Relaxed point defects in YTaP2SO12 (Cc)

Each is one defect in a periodic cell, named by the atoms that it adds and removes. Nearby atoms may have rearranged, and its site needn't be the most stable one. Unless it was free, the lattice is the bulk crystal's, which may come from another functional.

Se in place of one P atom (O72P11S6SeTa6Y6, charge +1), loosely relaxed in HSE06:
102
Lattice="-5.2685 0 7.5921 -10.2218 0 -7.6001 -7.7452 -13.378 -0.004" pbc="T T T"
O -16.5 -12.023 -6.173
O -13.847 -6.952 -5.326
O -8.139 -0.751 -5.257
P -12.485 -7.719 -5.093
S -15.961 -12.679 -5.028
P -10.025 -4.174 -5.045
O -12.792 -9.141 -4.766
O -14.668 -12.164 -4.69
O -11.035 -3.137 -4.703
O -17.42 -9.715 -3.96
O -16.897 -12.503 -3.866
O -11.759 -7.028 -3.882
Y -12.831 -11.113 -3.845
O -9.757 -5.115 -3.804
Y -12.828 -2.186 -3.845
Ta -17.917 -11.13 -2.758
Ta -10.277 -6.588 -2.68
O -14.163 -10.119 -2.458
O -12.888 -3.918 -2.519
O -14.299 -1.385 -2.466
O -12.984 -12.79 -2.447
O -11.269 -10.407 -2.383
O -11.347 -1.328 -2.398
O -16.37 -10.883 -1.652
O -18.834 -9.817 -1.558
O -18.539 -12.598 -1.461
O -10.838 -8.218 -1.546
O -8.712 -6.412 -1.534
O -11.324 -5.529 -1.504
O -3.6 -1.02 -1.514
P -15.079 -10.043 -1.294
P -7.366 -5.648 -1.289
P -12.663 -4.726 -1.302
P -15.159 -1.231 -1.269
S -10.833 -9.669 -1.236
S -10.866 -0.693 -1.21
P -4.946 -0.234 -1.249
O -13.749 -5.678 -0.952
O -7.654 -4.215 -1.002
O -9.482 -10.044 -0.899
O -15.504 -8.659 -0.947
O -17.256 -5.53 -0.934
O -9.541 -1.151 -0.896
O -5.991 -1.227 -0.894
O -14.413 -10.745 -0.055
O -11.741 -9.877 -0.087
Y -15.5 -6.66 -0.062
O -12.386 -3.759 -0.08
Y -7.753 -2.24 -0.077
O -11.789 -0.907 -0.078
O -12.39 -12.664 -0.025
Y -7.812 -11.236 -0.03
O -6.661 -6.308 -0.032
O -4.004 -5.413 -0.035
O -14.443 -1.889 -0.03
O -20.122 -8.245 0.052
Ta -12.933 -11.218 1.126
Ta -12.913 -2.351 1.1
O -7.661 -9.416 1.2
Ta -5.204 -6.664 1.213
O -16.949 -7.553 1.266
O -9.12 -3.216 1.286
O -9.171 -11.998 1.387
O -13.981 -7.463 1.394
O -15.606 -5.006 1.365
O -6.213 -3.011 1.385
O -7.833 -0.599 1.371
O -11.319 -2.522 2.186
O -13.967 -12.326 2.265
O -11.373 -11.359 2.285
O -13.473 -9.605 2.298
O -6.237 -7.787 2.341
O -5.706 -5.123 2.337
O -13.917 -3.448 2.27
P -15.308 -13.115 2.537
P -7.521 -8.689 2.483
S -13.477 -8.142 2.547
P -9.983 -3.278 2.492
P -10.056 -12.149 2.575
S -5.73 -3.637 2.57
O -12.124 -7.724 2.817
O -16.37 -12.127 2.86
O -8.67 -7.836 2.898
O -10.304 -4.682 2.9
O -4.386 -3.234 2.853
O -2.646 -0.188 2.888
O -14.347 -7.911 3.721
Y -10.362 -6.656 3.704
O -6.629 -3.436 3.715
O -9.292 -2.533 3.689
O -9.328 -11.478 3.805
O -7.272 -0.651 3.801
Ta -7.839 -2.105 4.923
O -10.729 -8.483 5.094
O -11.764 -5.863 5.119
O -8.877 -6.043 5.289
O -8.481 -3.784 5.993
O -6.282 -2.009 6.075
Se -10.145 -9.259 6.362
S -8.403 -5.215 6.368
O -13.028 -13.188 6.647
O -11.049 -10.526 6.743

Se in place of one P atom (O72P11S6SeTa6Y6, charge -1), loosely relaxed in HSE06:
102
Lattice="-5.2685 0 7.5921 -10.2218 0 -7.6001 -7.7452 -13.378 -0.004" pbc="T T T"
O -14.532 -8.099 -7.164
O -16.379 -11.892 -6.267
O -8.083 -0.65 -5.388
S -15.871 -12.567 -5.108
O -16.401 -7.829 -5.115
P -12.511 -7.531 -4.965
P -9.933 -4.186 -4.998
O -13.817 -6.683 -4.947
O -14.529 -12.125 -4.834
O -12.777 -8.979 -4.687
O -11.087 -3.303 -4.676
O -16.749 -12.388 -3.946
O -19.532 -11.737 -3.858
Y -12.848 -10.992 -3.856
O -17.616 -9.661 -3.928
O -11.614 -6.98 -3.779
O -9.614 -5.112 -3.76
Y -12.862 -2.297 -3.82
Ta -18.064 -11.087 -2.724
Ta -10.169 -6.542 -2.58
O -12.907 -12.749 -2.529
O -14.287 -10.202 -2.451
O -14.321 -1.391 -2.483
O -11.32 -1.392 -2.482
O -12.975 -3.935 -2.359
O -11.382 -10.213 -2.341
O -19.214 -10.109 -1.672
O -16.499 -10.828 -1.555
O -18.409 -12.736 -1.466
O -11.254 -5.458 -1.455
O -3.648 -1.027 -1.492
O -10.754 -8.135 -1.377
O -8.656 -6.315 -1.406
P -15.175 -10.043 -1.268
P -15.151 -1.247 -1.259
S -10.81 -0.812 -1.275
P -4.96 -0.178 -1.301
S -10.864 -9.596 -1.159
P -7.208 -5.718 -1.193
P -12.652 -4.783 -1.19
O -15.53 -8.622 -0.969
O -17.223 -5.514 -1.01
O -7.342 -4.238 -0.97
O -9.527 -1.385 -0.957
O -6.074 -1.104 -0.951
O -9.555 -10.11 -0.862
O -13.643 -5.841 -0.853
O -11.762 -1.021 -0.159
O -12.42 -12.593 -0.086
Y -7.788 -11.225 -0.063
O -14.421 -1.955 -0.054
O -14.454 -10.676 -0.005
O -11.776 -9.8 -0.011
Y -15.55 -6.662 -0.039
O -6.58 -6.418 0.027
O -3.926 -5.33 0.001
Y -7.679 -2.276 -0.019
O -12.409 -3.848 0.058
Ta -12.938 -11.206 1.149
Ta -12.895 -2.312 1.119
O -7.574 -9.424 1.188
O -9.167 -12.118 1.308
O -17.076 -7.286 1.34
Ta -5.038 -6.788 1.28
O -9.069 -3.292 1.315
O -15.345 -5.001 1.368
O -7.971 -0.564 1.383
O -14.35 -7.745 1.505
O -6.139 -2.774 1.52
O -14.009 -12.339 2.226
O -11.366 -11.526 2.237
O -11.268 -2.477 2.158
O -5.949 -5.026 2.325
O -13.279 -9.616 2.45
O -13.909 -3.304 2.398
P -15.378 -13.076 2.534
P -10.04 -12.331 2.492
P -7.495 -8.638 2.457
P -9.972 -3.287 2.499
S -13.512 -8.149 2.586
O -12.252 -7.447 2.55
S -5.758 -3.625 2.62
O -8.642 -7.704 2.684
O -2.651 -0.384 2.737
O -16.375 -12.017 2.857
O -10.371 -4.662 2.93
O -4.375 -3.374 2.94
Y -10.353 -6.713 3.624
O -9.294 -2.528 3.687
O -6.624 -3.312 3.793
O -7.346 -0.59 3.809
O -14.196 -7.929 3.885
O -10.633 -8.82 4.347
Ta -7.841 -2.098 4.931
O -11.716 -6.089 5.167
O -8.916 -6.03 5.305
Se -10.635 -9.301 5.923
O -11.603 -10.643 5.951
O -8.462 -3.769 5.962
O -6.299 -1.981 6.111
S -8.396 -5.205 6.367
O -12.984 -13.218 6.707

Se in place of one P atom (O72P11S6SeTa6Y6, atomic moments summing to 0.9 μB), loosely relaxed in HSE06:
102
Lattice="-5.2685 0 7.5921 -10.2218 0 -7.6001 -7.7452 -13.378 -0.004" pbc="T T T"
O -16.473 -12.028 -6.217
O -8.083 -0.738 -5.283
O -13.821 -6.81 -5.18
S -15.941 -12.661 -5.049
P -12.509 -7.65 -5.044
P -10.005 -4.169 -5.022
O -14.645 -12.129 -4.733
O -12.84 -9.078 -4.745
O -11.034 -3.151 -4.684
O -17.458 -9.719 -3.968
O -16.866 -12.503 -3.898
Y -12.852 -11.056 -3.852
O -11.701 -7.04 -3.833
O -9.731 -5.105 -3.78
Y -12.848 -2.222 -3.835
Ta -17.968 -11.113 -2.749
Ta -10.236 -6.574 -2.644
O -12.951 -12.751 -2.465
O -12.909 -3.953 -2.499
O -11.301 -10.32 -2.394
O -14.196 -10.119 -2.444
O -14.3 -1.404 -2.442
O -11.356 -1.368 -2.402
O -16.4 -10.883 -1.636
O -18.97 -9.974 -1.59
O -18.514 -12.652 -1.464
O -10.791 -8.188 -1.47
O -8.688 -6.37 -1.504
O -11.306 -5.52 -1.479
O -3.612 -1.011 -1.515
P -15.117 -10.043 -1.283
P -7.319 -5.628 -1.266
P -12.664 -4.753 -1.28
P -15.173 -1.271 -1.25
P -4.945 -0.207 -1.267
S -10.84 -9.646 -1.218
S -10.853 -0.736 -1.222
O -7.6 -4.178 -1.037
O -9.507 -10.087 -0.893
O -15.535 -8.655 -0.935
O -13.73 -5.724 -0.922
O -17.233 -5.45 -0.911
O -9.535 -1.221 -0.917
O -6.021 -1.174 -0.927
Y -7.82 -11.278 -0.055
O -11.755 -9.865 -0.078
O -12.4 -3.779 -0.064
Y -7.729 -2.242 -0.059
O -11.769 -0.95 -0.079
O -12.401 -12.644 -0.033
O -14.432 -10.729 -0.04
Y -15.53 -6.658 -0.046
O -6.65 -6.261 -0.003
O -3.972 -5.279 0.009
O -14.448 -1.92 -0.013
O -19.964 -8.007 0.085
Ta -12.942 -11.207 1.131
Ta -12.901 -2.354 1.112
O -7.554 -9.457 1.161
Ta -5.129 -6.705 1.191
O -16.981 -7.49 1.305
O -9.111 -3.246 1.281
O -9.199 -12.042 1.359
O -14.038 -7.49 1.421
O -15.561 -4.998 1.381
O -6.198 -2.966 1.391
O -7.88 -0.582 1.385
O -11.309 -2.574 2.184
O -13.993 -12.311 2.255
O -11.384 -11.402 2.282
O -13.424 -9.595 2.326
O -13.906 -3.427 2.307
P -7.478 -8.697 2.443
O -6.203 -7.801 2.364
O -5.76 -5.085 2.382
P -15.34 -13.087 2.54
P -9.961 -3.31 2.496
P -10.069 -12.204 2.555
S -13.454 -8.127 2.559
S -5.737 -3.63 2.572
O -16.39 -12.078 2.846
O -8.667 -7.859 2.787
O -12.103 -7.665 2.752
O -10.252 -4.709 2.934
O -4.39 -3.215 2.859
O -2.668 -0.244 2.855
O -6.636 -3.349 3.715
O -9.29 -2.514 3.671
O -9.324 -11.558 3.778
O -14.275 -7.902 3.769
Y -10.31 -6.708 3.755
O -7.302 -0.6 3.815
Ta -7.837 -2.1 4.91
O -10.69 -8.543 5.03
O -11.743 -5.881 5.127
O -8.86 -6.043 5.353
O -8.483 -3.757 5.945
O -6.29 -2.047 6.084
O -11.288 -10.807 6.207
Se -10.357 -9.425 6.344
S -8.393 -5.169 6.399
O -13.072 -13.241 6.674
